Relaxed crystal structures

BaOsB (P4/nmm), relaxed in r2SCAN:
{"group": "P4/nmm", "origin": 2, "cell": {"a": 4.04, "c": 9.644}, "sites": [["Ba", "2c", 0.25, 0.25, 0.2831], ["Os", "2a", 0.75, 0.25, 0], ["B", "2c", 0.25, 0.25, 0.9349]]}

NaRh6B4 (P6/mmm), relaxed in r2SCAN:
{"group": "P6/mmm", "cell": {"a": 5.593, "c": 5.57}, "sites": [["Na", "1a", 0, 0, 0], ["Rh", "6i", 0.5, 0, 0.2509], ["B", "2c", "1/3", "2/3", 0], ["B", "2d", "1/3", "2/3", 0.5]]}

PrNi5B2 (Immm), relaxed in r2SCAN:
{"group": "Immm", "cell": {"a": 3.459, "b": 6.159, "c": 8.665}, "sites": [["Pr", "2a", 0, 0, 0], ["Ni", "2d", 0.5, 0, 0.5], ["Ni", "8l", 0, 0.1884, 0.3365], ["B", "4j", 0.5, 0, 0.2705]]}

PrNi5B2 (P4/mmm), relaxed in r2SCAN:
{"group": "P4/mmm", "cell": {"a": 3.707, "c": 7.581}, "sites": [["Pr", "1a", 0, 0, 0], ["Ni", "4i", 0, 0.5, 0.311], ["Ni", "1d", 0.5, 0.5, 0.5], ["B", "2h", 0.5, 0.5, 0.2209]]}
